Relaxed crystal structures

LiAl5P4Te2 (Pmc21), relaxed in r2SCAN:
{"group": "Pmc2_1", "cell": {"a": 3.96, "b": 21.687, "c": 6.479}, "sites": [["Li", "2a", 0, 0.0569, 0], ["Te", "2a", 0, 0.0704, 0.4163], ["Al", "2b", 0.5, 0.1405, 0.5263], ["Te", "2b", 0.5, 0.1363, 0.9217], ["Al", "2b", 0.5, 0.2492, 0.0484], ["P", "2b", 0.5, 0.2451, 0.4172], ["Al", "2a", 0, 0.295, 0.5464], ["P", "2a", 0, 0.2973, 0.9181], ["Al", "2a", 0, 0.3997, 0.0451], ["P", "2a", 0, 0.3981, 0.4184], ["Al", "2b", 0.5, 0.448, 0.5453], ["P", "2b", 0.5, 0.4492, 0.9182]]}

MgAl6P6Te (P63), relaxed in r2SCAN:
{"group": "P6_3", "cell": {"a": 10.509, "c": 6.456}, "sites": [["Mg", "2b", "1/3", "2/3", 0.975], ["Te", "2b", "1/3", "2/3", 0.4154], ["Al", "6c", 0.6147, 0.5465, 0.0425], ["P", "6c", 0.6206, 0.5415, 0.4048], ["Al", "6c", 0.1957, 0.2295, 0.0342], ["P", "6c", 0.1944, 0.228, 0.4067]]}

LiAl11P10Te2 (P1), relaxed in r2SCAN:
{"group": "P1", "cell": {"a": 11.886, "b": 6.81, "c": 7.555, "alpha": 89.84, "beta": 121.49, "gamma": 89.98}, "sites": [["Li", "1a", 0.988, 0.96, 0.965], ["Al", "1a", 0.3352, -0.0006, -0.0076], ["Al", "1a", 0.6691, -0.0051, 0.0005], ["Al", "1a", 0.1903, 0.5208, 0.0114], ["Al", "1a", 0.5027, 0.5009, -0.0016], ["Al", "1a", 0.8182, 0.5202, -0.0028], ["Te", "1a", 0.1275, 1.0026, 0.3698], ["P", "1a", 0.4618, 0.0037, 0.3681], ["P", "1a", 0.7916, -0.0047, 0.3749], ["P", "1a", 0.3026, 0.5035, 0.3831], ["P", "1a", 0.624, 0.5006, 0.37], ["P", "1a", 0.9569, 0.505, 0.3689], ["Al", "1a", 0.1733, 0.3649, 0.5119], ["Al", "1a", 0.5067, 0.33, 0.5045], ["Al", "1a", 0.8239, 0.3331, 0.4681], ["Al", "1a", 0.359, 0.8278, 0.5172], ["Al", "1a", 0.6657, 0.8322, 0.4999], ["Al", "1a", 0.9971, 0.8231, 0.5202], ["Te", "1a", 0.9626, 0.3374, 0.876], ["P", "1a", 0.2993, 0.3357, 0.8795], ["P", "1a", 0.6249, 0.3278, 0.8779], ["P", "1a", 0.138, 0.8337, 0.8781], ["P", "1a", 0.4654, 0.8341, 0.8833], ["P", "1a", 0.7778, 0.8331, 0.8628]]}

AlP (P63), no spin, relaxed in r2SCAN:
{"group": "P6_3", "cell": {"a": 17.658, "c": 6.33}, "sites": [["Al", "6c", 0.0049, 0.3297, 0], ["Al", "6c", 0.0462, 0.4767, 0.4969], ["Al", "6c", 0.1047, 0.3149, 0.4503], ["Al", "6c", 0.1453, 0.7698, 0.0005], ["Al", "6c", 0.1904, 0.5714, 0.9989], ["Al", "6c", 0.237, 0.7126, 0.4964], ["P", "6c", 0.0018, 0.6677, 0.1226], ["P", "6c", 0.0474, 0.4737, 0.1215], ["P", "6c", 0.09, 0.2696, 0.1107], ["P", "6c", 0.1413, 0.7613, 0.6228], ["P", "6c", 0.1901, 0.5701, 0.6228], ["P", "6c", 0.237, 0.7149, 0.1211]]}

AlP (P6cc), no spin, relaxed in r2SCAN:
{"group": "P6cc", "cell": {"a": 10.525, "c": 6.342}, "sites": [["Al", "12d", 0.1205, 0.4609, 0], ["P", "12d", 0.1246, 0.4458, 0.3725]]}

MgAl6P6Te (Cmc21), relaxed in r2SCAN:
{"group": "Cmc2_1", "cell": {"a": 28.197, "b": 6.812, "c": 6.431}, "sites": [["Mg", "4a", 0, 0.2957, 0.97], ["Te", "4a", 0, 0.2995, 0.4051], ["Al", "8b", 0.0843, 0.8516, 0.026], ["P", "8b", 0.0814, 0.8316, 0.3892], ["Al", "8b", 0.1483, 0.3346, 0.0165], ["P", "8b", 0.1477, 0.3366, 0.3893], ["Al", "8b", 0.2158, 0.8338, 0.0165], ["P", "8b", 0.2164, 0.8354, 0.3903]]}

MgAl7P7Te (Pmc21), relaxed in r2SCAN:
{"group": "Pmc2_1", "cell": {"a": 16.042, "b": 6.794, "c": 6.419}, "sites": [["Mg", "2a", 0, 0.2957, 0.97], ["Te", "2a", 0, 0.2988, 0.4058], ["Al", "4c", 0.1487, 0.8517, 0.0265], ["P", "4c", 0.1432, 0.8309, 0.3901], ["Al", "4c", 0.2611, 0.3347, 0.017], ["P", "4c", 0.2604, 0.336, 0.39], ["Al", "4c", 0.3803, 0.8339, 0.0171], ["P", "4c", 0.3806, 0.835, 0.3909], ["Al", "2b", 0.5, 0.3333, 0.0169], ["P", "2b", 0.5, 0.3355, 0.3908]]}

In2Al5P7 (P3), relaxed in r2SCAN:
{"group": "P3", "cell": {"a": 10.438, "c": 6.492}, "sites": [["In", "1b", "1/3", "2/3", 0], ["P", "1b", "1/3", "2/3", 0.3945], ["Al", "1c", "2/3", "1/3", 0.4964], ["P", "1c", "2/3", "1/3", 0.8666], ["Al", "3d", 0.1932, 0.2383, -0.0008], ["P", "3d", 0.1967, 0.2504, 0.3634], ["In", "3d", 0.8063, 0.7535, 0.501], ["P", "3d", 0.8071, 0.7618, 0.894], ["Al", "3d", 0.6187, 0.5195, -0.0026], ["P", "3d", 0.6048, 0.5066, 0.3644], ["Al", "3d", 0.3812, 0.4764, 0.4988], ["P", "3d", 0.3846, 0.4664, 0.8651]]}

InAl3P4 (P63mc), relaxed in HSE06:
{"group": "P6_3mc", "cell": {"a": 7.87, "c": 6.467}, "sites": [["In", "2b", "1/3", "2/3", 0], ["P", "2b", "1/3", "2/3", 0.3943], ["Al", "6c", 0.8354, 0.1646, -0.003], ["P", "6c", 0.8406, 0.1594, 0.3649]]}

InAl2P3 (P61), relaxed in HSE06:
{"group": "P6_1", "cell": {"a": 6.857, "c": 19.491}, "sites": [["In", "6a", 0.3375, 0.0004, 0], ["Al", "6a", -0.0049, 0.3295, 0.0024], ["Al", "6a", 0.6664, 0.6711, -0.0013], ["P", "6a", 0.335, 0.9826, 0.1295], ["P", "6a", 0.9797, 0.3298, 0.1255], ["P", "6a", 0.683, 0.6863, 0.1212]]}
